Relaxed structures from a DFT study of these cases:
- tricarbonyl(trimethylenemethane)ruthenium adsorbed on a full inhibitor layer of ethanethiol (bound by EtSH → C2H5S* + ½ H2; 6.3 per nm²) on bare Ru(0001)
- the reaction Ru(tmm)(CO)3 → Ru(tmm)(CO)2* + CO* (Ru(tmm)(CO)3 = tricarbonyl(trimethylenemethane)ruthenium) at a full inhibitor layer of ethanethiol (bound by EtSH → C2H5S* + ½ H2; 6.3 per nm²) on bare Ru(0001)
- the reaction Ru(tmm)(CO)3 → C7H5O3Ru* + H* (by C-H scission; Ru(tmm)(CO)3 = tricarbonyl(trimethylenemethane)ruthenium) at a full inhibitor layer of ethanethiol (bound by EtSH → C2H5S* + ½ H2; 6.3 per nm²) on bare Ru(0001)
- the reaction [C2H5S]* + Ru(tmm)(CO)3 → [C2H5S]Ru(tmm)(CO)2* + CO (Ru(tmm)(CO)3 = tricarbonyl(trimethylenemethane)ruthenium) at a full inhibitor layer of ethanethiol (bound by EtSH → C2H5S* + ½ H2; 6.3 per nm²) on bare Ru(0001)
- tricarbonyl(trimethylenemethane)ruthenium adsorbed on a full inhibitor layer of ethanethiol (bound by EtSH → C2H5S* + ½ H2; 6.3 per nm²), less one molecule per cell, on bare Ru(0001)
- the reaction Ru(tmm)(CO)3 → Ru(tmm)(CO)2* + CO* (Ru(tmm)(CO)3 = tricarbonyl(trimethylenemethane)ruthenium) at a full inhibitor layer of ethanethiol (bound by EtSH → C2H5S* + ½ H2; 6.3 per nm²), less one molecule per cell, on bare Ru(0001)
- the reaction Ru(tmm)(CO)3 → C7H5O3Ru* + H* (by C-H scission; Ru(tmm)(CO)3 = tricarbonyl(trimethylenemethane)ruthenium) at a full inhibitor layer of ethanethiol (bound by EtSH → C2H5S* + ½ H2; 6.3 per nm²), less one molecule per cell, on bare Ru(0001)
- the reaction [C2H5S]* + Ru(tmm)(CO)3 → [C2H5S]Ru(tmm)(CO)2* + CO (Ru(tmm)(CO)3 = tricarbonyl(trimethylenemethane)ruthenium) at a full inhibitor layer of ethanethiol (bound by EtSH → C2H5S* + ½ H2; 6.3 per nm²), less one molecule per cell, on bare Ru(0001)

They can include metastable forms and reference structures, such as a clean host or a free molecule. Learned potentials proposed many of the starting structures, and made any amorphous part.

A slab (C27H56O3Ru101S10), relaxed in r2SCAN+rVV10 with the first 50 atoms held:
197
Lattice="13.485 0 0 -6.7425 11.6784 0 0 0 30" pbc="T T F"
Ru 0 1.557 6
Ru 2.697 1.557 6
Ru 5.394 1.557 6
Ru 8.091 1.557 6
Ru 10.788 1.557 6
Ru -1.349 3.893 6
Ru 1.348 3.893 6
Ru 4.045 3.893 6
Ru 6.742 3.893 6
Ru 9.439 3.893 6
Ru -2.697 6.229 6
Ru 0 6.229 6
Ru 2.697 6.229 6
Ru 5.394 6.229 6
Ru 8.091 6.229 6
Ru -4.046 8.564 6
Ru -1.349 8.564 6
Ru 1.348 8.564 6
Ru 4.045 8.564 6
Ru 6.742 8.564 6
Ru -5.394 10.9 6
Ru -2.697 10.9 6
Ru 0 10.9 6
Ru 2.697 10.9 6
Ru 5.394 10.9 6
Ru 1.348 0.779 8.126
Ru 4.045 0.779 8.126
Ru 6.742 0.779 8.126
Ru 9.439 0.779 8.126
Ru 12.136 0.779 8.126
Ru 0 3.114 8.126
Ru 2.697 3.114 8.126
Ru 5.394 3.114 8.126
Ru 8.091 3.114 8.126
Ru 10.788 3.114 8.126
Ru -1.349 5.45 8.126
Ru 1.348 5.45 8.126
Ru 4.045 5.45 8.126
Ru 6.742 5.45 8.126
Ru 9.439 5.45 8.126
Ru -2.697 7.786 8.126
Ru 0 7.786 8.126
Ru 2.697 7.786 8.126
Ru 5.394 7.786 8.126
Ru 8.091 7.786 8.126
Ru -4.046 10.121 8.126
Ru -1.349 10.121 8.126
Ru 1.348 10.121 8.126
Ru 4.045 10.121 8.126
Ru 6.742 10.121 8.126
Ru 5.403 1.532 10.241
Ru 10.791 1.548 10.223
Ru 0.016 1.556 10.223
Ru -1.343 3.906 10.236
Ru 4.057 3.875 10.243
Ru 6.753 3.884 10.206
Ru -2.696 6.227 10.243
Ru 0.002 6.222 10.222
Ru 5.392 6.236 10.225
Ru 8.098 6.226 10.232
Ru 1.352 8.547 10.236
Ru -4.053 8.566 10.249
Ru 4.052 8.56 10.225
Ru -5.391 10.926 10.245
Ru -0.004 10.896 10.23
Ru 2.705 10.895 10.22
Ru 5.408 10.888 10.232
Ru 2.689 1.548 10.255
Ru 8.068 1.568 10.295
Ru 1.358 3.917 10.264
Ru 9.419 3.882 10.264
Ru 2.683 6.22 10.255
Ru -1.36 8.586 10.272
Ru 6.748 8.558 10.256
Ru -2.69 10.884 10.265
Ru 3.945 0.749 12.348
Ru 9.491 0.777 12.289
Ru 12.123 0.764 12.251
Ru -0.022 3.131 12.289
Ru 2.719 3.111 12.297
Ru 10.811 3.13 12.267
Ru -1.33 5.448 12.313
Ru 4.041 5.43 12.278
Ru 6.74 5.404 12.268
Ru 9.468 5.451 12.302
Ru -2.737 7.763 12.279
Ru 0.02 7.811 12.284
Ru 2.738 7.828 12.302
Ru 5.446 7.76 12.339
Ru 8.048 7.754 12.331
Ru 1.392 10.095 12.271
Ru 4.044 10.126 12.296
Ru 6.75 10.116 12.299
Ru 5.391 3.097 12.356
Ru -4.057 10.065 12.417
Ru 6.723 0.719 12.453
Ru 8.16 3.045 12.508
Ru 1.364 0.856 12.58
Ru 1.41 5.441 12.55
Ru -1.356 10.041 12.564
C 5.21 1.549 13.645
S -0.376 1.723 14.038
S -0.085 6.389 14.007
C -5.255 11.124 13.967
S 6.611 3.996 14.056
S 0.21 10.772 14.104
S 9.54 2.094 14.177
S 2.924 4.829 14.191
S 3.713 8.828 14.171
S 6.748 7.276 14.302
S -2.83 9.986 14.33
S -3.206 5.609 14.432
O 7.253 10.457 14.371
O 5.021 1.489 14.88
H -2.102 7.849 14.996
Ru 3.039 0.458 15.146
H 8.601 0.371 15.434
H 7.566 1.795 15.44
H 2.377 6.798 15.41
H 8.996 7.734 15.447
H 4.763 3.775 15.467
H 8.802 4.064 15.506
H 4.086 6.455 15.452
C -2.576 8.657 15.542
H 1.759 8.808 15.523
H 2.492 10.404 15.489
H 4.378 11.657 15.485
C 8.578 1.438 15.619
C 3.102 6.019 15.621
H 5.581 8.871 15.642
C 2.699 9.347 15.621
C 2.282 2.002 15.681
H 0.433 4.182 15.741
C 5.738 4.212 15.677
H -1.309 4.403 15.742
H 5.671 5.298 15.721
C 12.482 1.618 15.771
H 11.677 2.357 15.773
C 9.183 5.044 15.785
H 8.331 5.729 15.8
C -0.212 6.213 15.838
C 6.497 8.311 15.811
H 7.31 9.014 15.843
H -1.405 10.917 15.799
C -0.331 10.978 15.889
H 5.998 11.161 15.945
C 11.978 0.236 16.11
H 6.619 0.341 16.096
H -1.08 6.804 16.12
C -0.376 4.759 16.171
C -3.862 8.232 16.181
O 1.863 2.859 16.339
H 0.676 6.671 16.272
H -1.891 9.068 16.28
H -0.207 1.962 16.426
H -4.375 9.087 16.594
H -5.544 10.499 16.613
H 0.164 9.035 16.772
C -4.953 11.39 16.79
H 6.347 2.554 16.925
C 6.315 3.642 16.947
C 3.403 9.07 16.936
C 9.061 1.735 17.018
C 2.96 5.436 17.01
H -3.662 7.557 17.012
H 3.796 8.057 16.974
C 0.176 10.099 17.006
H 1.119 0.517 17.091
C 9.923 4.994 17.114
H 5.613 6.781 17.106
C 6.447 7.486 17.08
H 4.239 9.749 17.09
H 11.688 0.208 17.164
C 3.855 0.62 17.181
H 10.101 1.46 17.164
H 7.302 4.037 17.173
H 10.545 4.103 17.189
H 3.605 4.573 17.162
H 1.946 5.118 17.229
H -2.902 5.849 17.25
H 7.368 6.921 17.236
H 4.919 0.439 17.303
H 8.935 2.774 17.296
H -0.388 4.599 17.253
H 1.175 10.375 17.329
H 3.623 1.63 17.524
H 8.463 1.14 17.718
H 3.242 6.197 17.745
C -3.8 11.274 17.707
H 5.656 3.929 17.772
H 2.717 9.185 17.778
H 6.328 8.161 17.934
H -0.5 10.25 17.855
H 9.222 4.986 17.955
C -3.545 10.345 18.636
H -4.262 9.567 18.875
H -2.611 10.349 19.187

A slab (C27H56O3Ru101S10), relaxed in r2SCAN+rVV10 with the first 50 atoms held:
197
Lattice="13.485 0 0 -6.7425 11.6784 0 0 0 30" pbc="T T F"
Ru 0 1.557 6
Ru 2.697 1.557 6
Ru 5.394 1.557 6
Ru 8.091 1.557 6
Ru 10.788 1.557 6
Ru -1.349 3.893 6
Ru 1.348 3.893 6
Ru 4.045 3.893 6
Ru 6.742 3.893 6
Ru 9.439 3.893 6
Ru -2.697 6.229 6
Ru 0 6.229 6
Ru 2.697 6.229 6
Ru 5.394 6.229 6
Ru 8.091 6.229 6
Ru -4.046 8.564 6
Ru -1.349 8.564 6
Ru 1.348 8.564 6
Ru 4.045 8.564 6
Ru 6.742 8.564 6
Ru -5.394 10.9 6
Ru -2.697 10.9 6
Ru 0 10.9 6
Ru 2.697 10.9 6
Ru 5.394 10.9 6
Ru 1.348 0.779 8.126
Ru 4.045 0.779 8.126
Ru 6.742 0.779 8.126
Ru 9.439 0.779 8.126
Ru 12.136 0.779 8.126
Ru 0 3.114 8.126
Ru 2.697 3.114 8.126
Ru 5.394 3.114 8.126
Ru 8.091 3.114 8.126
Ru 10.788 3.114 8.126
Ru -1.349 5.45 8.126
Ru 1.348 5.45 8.126
Ru 4.045 5.45 8.126
Ru 6.742 5.45 8.126
Ru 9.439 5.45 8.126
Ru -2.697 7.786 8.126
Ru 0 7.786 8.126
Ru 2.697 7.786 8.126
Ru 5.394 7.786 8.126
Ru 8.091 7.786 8.126
Ru -4.046 10.121 8.126
Ru -1.349 10.121 8.126
Ru 1.348 10.121 8.126
Ru 4.045 10.121 8.126
Ru 6.742 10.121 8.126
Ru 5.389 1.542 10.239
Ru 0.002 1.565 10.234
Ru 2.685 1.551 10.249
Ru 10.783 1.578 10.218
Ru -1.371 3.885 10.248
Ru 1.364 3.924 10.248
Ru 6.743 3.9 10.226
Ru -2.705 6.223 10.24
Ru 0.008 6.213 10.206
Ru 1.352 8.543 10.235
Ru -4.05 8.589 10.244
Ru -1.344 8.574 10.243
Ru 4.054 8.56 10.217
Ru 6.745 8.564 10.231
Ru -5.383 10.93 10.236
Ru -0.009 10.898 10.222
Ru 2.698 10.906 10.191
Ru 5.406 10.916 10.221
Ru 8.074 1.561 10.258
Ru 4.064 3.881 10.262
Ru 9.445 3.894 10.293
Ru 2.69 6.22 10.283
Ru 5.423 6.21 10.275
Ru 8.076 6.221 10.253
Ru -2.69 10.887 10.263
Ru -2.72 7.787 12.247
Ru 1.402 10.097 12.245
Ru 4.047 10.13 12.233
Ru 3.953 0.753 12.345
Ru 9.459 0.774 12.266
Ru 12.121 0.801 12.278
Ru 0.002 3.115 12.276
Ru 2.686 3.109 12.293
Ru 8.082 3.078 12.321
Ru -1.333 5.444 12.277
Ru 4.044 5.423 12.312
Ru 9.507 5.463 12.33
Ru 0.021 7.762 12.281
Ru 2.718 7.825 12.31
Ru 5.393 7.825 12.302
Ru 8.073 7.777 12.279
Ru 6.739 10.125 12.267
Ru 6.739 0.75 12.411
Ru 5.37 3.085 12.406
Ru -4.047 10.073 12.443
Ru -1.338 10.012 12.51
Ru 1.382 0.823 12.573
Ru 1.454 5.426 12.588
Ru 6.732 5.518 12.561
Ru 10.679 3.112 12.696
C 5.186 1.496 13.677
C -5.311 10.99 13.925
S -0.22 1.753 14.033
S -0.104 6.316 14.005
S 0.244 10.796 13.995
S 6.677 3.827 14.08
S 4.079 8.773 14.06
S 10.191 1.375 14.347
S 2.973 4.891 14.289
S 7.68 6.799 14.297
S -2.773 9.735 14.335
O 7.155 10.368 14.342
S 10.505 4.765 14.362
O 5.034 1.324 14.905
H -2.651 7.405 14.9
Ru 3.025 0.194 15.123
H 8.467 0.245 15.315
H 7.992 1.913 15.311
H 3.865 6.829 15.324
H -4.157 8.131 15.349
C -3.08 8.268 15.416
H 5.24 10.306 15.441
H 3.504 10.594 15.443
H -1.55 2.932 15.502
H 4.814 3.785 15.517
H 5.672 7.218 15.548
H 6.726 8.634 15.498
C 8.811 1.241 15.561
H 2.159 6.713 15.63
C 4.268 9.832 15.59
C -0.613 2.413 15.702
H 8.959 3.459 15.683
C 5.843 4.077 15.725
H 8.61 5.184 15.703
C 3.091 6.156 15.673
C 6.698 7.558 15.663
C 2.432 1.771 15.793
C 9.4 4.437 15.794
C -0.281 6.494 15.833
H 1.452 9.05 15.836
H -1.006 10.057 15.828
C -0.061 10.584 15.803
H 0.163 3.148 15.855
H 5.887 5.155 15.856
H -1.356 6.596 15.93
H 0.176 7.46 16.036
H -0.228 11.586 16.196
H 1.053 4.849 16.346
O 2.229 2.72 16.43
H -4.783 9.771 16.357
C 1.035 9.814 16.498
H -6.011 11.026 16.521
H 12.219 0.541 16.561
C -4.945 10.827 16.556
H 6.326 2.247 16.746
C -0.715 1.437 16.847
C 0.216 5.404 16.757
H 1.85 10.457 16.816
C 6.379 3.321 16.917
C -2.637 8.392 16.864
C 4.15 9.149 16.934
C 9.241 1.276 17.013
H -0.58 4.7 16.979
C 7.282 7.175 17.016
H -1.572 8.578 16.979
H 3.215 8.604 17.046
C 3.838 0.058 17.115
C 10.143 4.605 17.103
C 3.398 5.636 17.071
H 8.337 7.441 17.091
H 4.965 8.456 17.12
H -2.17 10.938 17.121
H 10.012 0.528 17.21
H 0.262 1.158 17.231
H 7.399 3.597 17.178
H 10.918 3.85 17.243
H -2.859 5.579 17.159
H 7.198 6.106 17.218
H 9.637 2.238 17.324
H 2.997 4.644 17.262
H 4.47 5.608 17.259
H -2.851 7.452 17.378
H -3.18 9.167 17.397
H 0.639 9.326 17.395
H 4.287 0.989 17.466
H 8.383 1.05 17.654
H 12.223 1.914 17.668
H 0.544 5.848 17.7
H 4.186 9.911 17.72
C -4.209 11.376 17.715
H 5.739 3.547 17.776
H 2.962 6.316 17.808
H 6.765 7.708 17.818
H 9.451 4.535 17.949
C 2.043 0.05 18.907
H -5.726 11.509 19.18
H 2.653 0.581 19.63

A slab (C20H50Ru100S10), relaxed in r2SCAN+rVV10 with the first 50 atoms held:
180
Lattice="13.485 0 0 -6.7425 11.6784 0 0 0 25" pbc="T T F"
Ru 0 1.557 6
Ru 2.697 1.557 6
Ru 5.394 1.557 6
Ru 8.091 1.557 6
Ru 10.788 1.557 6
Ru -1.349 3.893 6
Ru 1.348 3.893 6
Ru 4.045 3.893 6
Ru 6.742 3.893 6
Ru 9.439 3.893 6
Ru -2.697 6.229 6
Ru 0 6.229 6
Ru 2.697 6.229 6
Ru 5.394 6.229 6
Ru 8.091 6.229 6
Ru -4.046 8.564 6
Ru -1.349 8.564 6
Ru 1.348 8.564 6
Ru 4.045 8.564 6
Ru 6.742 8.564 6
Ru -5.394 10.9 6
Ru -2.697 10.9 6
Ru 0 10.9 6
Ru 2.697 10.9 6
Ru 5.394 10.9 6
Ru 1.348 0.779 8.126
Ru 4.045 0.779 8.126
Ru 6.742 0.779 8.126
Ru 9.439 0.779 8.126
Ru 12.136 0.779 8.126
Ru 0 3.114 8.126
Ru 2.697 3.114 8.126
Ru 5.394 3.114 8.126
Ru 8.091 3.114 8.126
Ru 10.788 3.114 8.126
Ru -1.349 5.45 8.126
Ru 1.348 5.45 8.126
Ru 4.045 5.45 8.126
Ru 6.742 5.45 8.126
Ru 9.439 5.45 8.126
Ru -2.697 7.786 8.126
Ru 0 7.786 8.126
Ru 2.697 7.786 8.126
Ru 5.394 7.786 8.126
Ru 8.091 7.786 8.126
Ru -4.046 10.121 8.126
Ru -1.349 10.121 8.126
Ru 1.348 10.121 8.126
Ru 4.045 10.121 8.126
Ru 6.742 10.121 8.126
Ru 2.713 1.547 10.227
Ru 5.388 1.529 10.236
Ru -0.014 1.561 10.247
Ru 8.099 1.561 10.247
Ru 10.794 1.569 10.226
Ru 4.052 3.897 10.229
Ru 6.748 3.904 10.22
Ru -2.703 6.229 10.234
Ru 0.003 6.22 10.221
Ru -4.043 8.568 10.236
Ru 4.046 8.56 10.229
Ru 6.741 8.566 10.241
Ru -5.399 10.888 10.224
Ru -0.003 10.89 10.22
Ru 2.699 10.898 10.216
Ru 5.397 10.921 10.238
Ru -1.365 3.874 10.282
Ru 1.349 3.915 10.268
Ru 9.45 3.894 10.292
Ru 2.684 6.219 10.268
Ru 5.421 6.214 10.283
Ru 8.067 6.225 10.257
Ru -1.347 8.59 10.273
Ru 1.34 8.554 10.253
Ru -2.688 10.883 10.25
Ru 1.417 0.743 12.273
Ru 4.033 0.812 12.275
Ru 6.739 0.78 12.303
Ru 9.483 0.785 12.27
Ru 0.022 3.102 12.32
Ru 2.737 3.071 12.285
Ru 5.378 3.071 12.265
Ru 8.085 3.069 12.316
Ru 4.029 5.416 12.297
Ru -1.341 5.46 12.282
Ru 9.491 5.478 12.313
Ru -2.715 7.787 12.262
Ru 0.006 7.796 12.314
Ru 2.703 7.82 12.314
Ru 5.397 7.81 12.304
Ru 8.075 7.8 12.308
Ru -4.066 10.11 12.313
Ru 1.369 10.12 12.29
Ru 4.043 10.105 12.271
Ru 6.765 10.119 12.266
Ru 12.171 0.763 12.382
Ru 1.425 5.424 12.545
Ru 6.719 5.5 12.595
Ru -1.401 10.088 12.581
Ru 10.72 3.17 12.682
S 0.224 1.531 13.993
S 6.625 3.657 14.014
S -0.102 6.278 14.021
S 0.171 10.928 14.037
S 3.944 8.696 14.088
S 10.5 1.393 14.236
S 2.927 4.714 14.199
S 10.43 4.821 14.343
S 7.62 6.827 14.323
S -2.999 10.256 14.342
H -2.489 8.026 15.188
H -4.205 8.366 15.188
H 6.243 10.796 15.313
H 8.874 0.2 15.382
H 8.403 1.876 15.394
H 4.307 2.355 15.429
H 2.569 10.075 15.404
H -0.968 3.842 15.539
H 2.451 6.645 15.54
H 5.569 7.44 15.451
H 6.769 8.713 15.538
C -3.235 8.781 15.453
H -5.495 10.872 15.514
C 9.237 1.199 15.584
H 8.396 5.009 15.566
H 4.151 6.222 15.553
C 6.618 7.638 15.647
C 3.566 9.695 15.615
H 4.259 10.535 15.566
H 5.791 1.445 15.669
H 0.783 3.945 15.652
C 3.148 5.822 15.685
H -0.666 8.529 15.709
H 1.064 8.74 15.702
C 0.239 1.075 15.778
H 9.137 3.427 15.842
C 6.055 3.575 15.778
C 9.325 4.487 15.781
C -0.235 5.841 15.816
H 5.488 4.493 15.933
C -0.056 10.579 15.85
C -6.442 11.249 15.905
C 5.236 2.323 16.002
C -0.149 4.352 16.045
H -1.209 6.238 16.109
C 0.139 9.111 16.145
H -1.066 10.925 16.076
H -0.672 1.502 16.203
H 1.114 1.571 16.205
H 0.542 6.402 16.337
H 6.951 3.601 16.402
H 0.655 11.211 16.384
C 3.633 8.986 16.949
C -3.188 9.179 16.917
H 6.931 10.939 16.949
C 9.844 1.291 16.968
C 9.956 5.027 17.049
C 3.011 5.135 17.028
H -3.328 6.097 16.953
C 7.057 7.132 17.009
H 2.914 8.17 17.019
H 10.626 0.538 17.093
H 5.005 2.206 17.066
H -0.203 4.134 17.117
H 3.641 4.247 17.087
H 6.852 6.066 17.123
H 4.626 8.584 17.146
H -3.985 9.89 17.148
H 10.293 2.266 17.163
H 1.989 4.832 17.242
H 8.126 7.283 17.164
H 0.166 8.931 17.225
H -2.241 9.637 17.198
H -2.587 4.529 17.286
H -3.329 8.302 17.556
H 9.083 1.11 17.735
H 3.398 9.701 17.745
H 3.331 5.822 17.818
H 6.53 7.663 17.808
H 9.277 4.892 17.897

A slab (C20H50Ru100S10), relaxed in r2SCAN+rVV10 with the first 50 atoms held:
180
Lattice="13.485 0 0 -6.7425 11.6784 0 0 0 25" pbc="T T F"
Ru 0 1.557 6
Ru 2.697 1.557 6
Ru 5.394 1.557 6
Ru 8.091 1.557 6
Ru 10.788 1.557 6
Ru -1.349 3.893 6
Ru 1.348 3.893 6
Ru 4.045 3.893 6
Ru 6.742 3.893 6
Ru 9.439 3.893 6
Ru -2.697 6.229 6
Ru 0 6.229 6
Ru 2.697 6.229 6
Ru 5.394 6.229 6
Ru 8.091 6.229 6
Ru -4.046 8.564 6
Ru -1.349 8.564 6
Ru 1.348 8.564 6
Ru 4.045 8.564 6
Ru 6.742 8.564 6
Ru -5.394 10.9 6
Ru -2.697 10.9 6
Ru 0 10.9 6
Ru 2.697 10.9 6
Ru 5.394 10.9 6
Ru 1.348 0.779 8.126
Ru 4.045 0.779 8.126
Ru 6.742 0.779 8.126
Ru 9.439 0.779 8.126
Ru 12.136 0.779 8.126
Ru 0 3.114 8.126
Ru 2.697 3.114 8.126
Ru 5.394 3.114 8.126
Ru 8.091 3.114 8.126
Ru 10.788 3.114 8.126
Ru -1.349 5.45 8.126
Ru 1.348 5.45 8.126
Ru 4.045 5.45 8.126
Ru 6.742 5.45 8.126
Ru 9.439 5.45 8.126
Ru -2.697 7.786 8.126
Ru 0 7.786 8.126
Ru 2.697 7.786 8.126
Ru 5.394 7.786 8.126
Ru 8.091 7.786 8.126
Ru -4.046 10.121 8.126
Ru -1.349 10.121 8.126
Ru 1.348 10.121 8.126
Ru 4.045 10.121 8.126
Ru 6.742 10.121 8.126
Ru 10.784 1.538 10.25
Ru -0.007 1.553 10.229
Ru 2.689 1.563 10.229
Ru 5.407 1.559 10.222
Ru -1.34 3.882 10.239
Ru 4.039 3.891 10.235
Ru 6.757 3.883 10.235
Ru 9.434 3.879 10.233
Ru -2.694 6.233 10.235
Ru 0 6.225 10.229
Ru 2.695 6.223 10.248
Ru 5.392 6.23 10.249
Ru -1.35 8.564 10.234
Ru 1.354 8.565 10.244
Ru 4.044 8.563 10.244
Ru 6.742 8.558 10.226
Ru -5.401 10.897 10.246
Ru -2.688 10.89 10.234
Ru -0.002 10.901 10.233
Ru 5.384 10.899 10.244
Ru 8.097 1.578 10.277
Ru 1.347 3.885 10.262
Ru 8.083 6.238 10.287
Ru -4.062 8.546 10.277
Ru 2.694 10.9 10.26
Ru 1.402 0.774 12.316
Ru 4.03 0.795 12.272
Ru 6.732 0.756 12.319
Ru 9.474 0.76 12.302
Ru 12.138 0.763 12.33
Ru -0.009 3.062 12.325
Ru 2.72 3.148 12.334
Ru 5.41 3.104 12.262
Ru 10.822 3.087 12.286
Ru -1.33 5.45 12.294
Ru 1.348 5.446 12.304
Ru 4.017 5.446 12.321
Ru 9.463 5.441 12.291
Ru 6.715 5.456 12.318
Ru -2.714 7.785 12.317
Ru -0.014 7.767 12.278
Ru 2.718 7.807 12.315
Ru 5.399 7.764 12.297
Ru -4.026 10.14 12.293
Ru -1.359 10.104 12.307
Ru 1.339 10.118 12.311
Ru 6.73 10.149 12.294
Ru 3.995 10.144 12.352
Ru 8.102 3.07 12.576
Ru 8.159 7.756 12.588
S 9.684 3.955 14.041
S 6.605 8.673 13.985
S 2.809 0.189 14.124
S 6.53 3.826 14.078
S -0.136 6.345 14.067
S -0.098 10.893 14.07
S -0.353 1.681 14.222
S 3.382 4.262 14.312
S 3.451 8.824 14.282
S -3.823 7.475 14.352
H -2.842 9.441 15.311
H -4.577 9.566 15.313
H 11.035 1.66 15.392
H 1.215 4.255 15.354
H 1.978 5.844 15.437
H 1.31 8.768 15.366
H 1.785 1.833 15.505
H 5.326 2.383 15.468
H -1.649 3.24 15.456
H -0.834 8.057 15.549
C -3.755 8.894 15.542
C 11.98 2.171 15.581
C 2.145 4.779 15.585
H -1.906 6.659 15.58
C 2.259 9.235 15.626
H 2.126 10.317 15.632
C 2.637 1.174 15.679
H 3.539 1.782 15.739
C 6.217 2.959 15.699
H 5.324 6.713 15.707
C -0.868 6.974 15.653
H 5.459 0.376 15.753
H 7.061 2.284 15.81
C 9.248 3.922 15.847
H 8.248 4.342 15.838
C 6.402 8.564 15.804
C -0.413 11.406 15.839
H 7.057 6.519 15.965
H 5.523 9.186 15.979
H 7.2 0.335 16.09
H 9.196 2.865 16.118
C 6.19 7.131 16.225
H 7.268 9.034 16.266
H 10.076 5.779 16.517
H 5.288 4.628 16.678
H -1.532 9.75 16.681
H -2.329 4.407 16.801
C 10.117 4.727 16.785
H -5.189 11.361 16.803
C 2.444 0.307 16.901
C -0.919 1.821 16.933
C 6.005 3.845 16.903
C -0.223 6.491 16.929
H 3.046 7.656 16.886
C 2.816 8.723 16.945
C -0.639 10.336 16.884
H 12.747 0.747 17.015
C 2.625 4.487 16.995
H -0.218 5.402 16.986
H 0.803 6.841 17.035
C -3.8 8.393 16.975
H 0.204 9.657 16.979
H 0.032 2.334 17.099
H 3.002 3.468 17.098
H 8.841 7.72 17.138
H -3.439 11.334 17.069
H -2.893 7.851 17.245
H 3.735 9.245 17.216
H 6.923 4.31 17.26
H 3.42 5.171 17.296
H 6.026 7.069 17.306
H 11.881 2.11 17.736
H 5.598 3.243 17.722
H 1.802 4.612 17.703
H -3.902 9.23 17.672
H 2.316 0.937 17.786
H 9.724 4.622 17.801
H -0.793 6.868 17.786
H 2.101 8.872 17.76
H -0.783 10.825 17.854
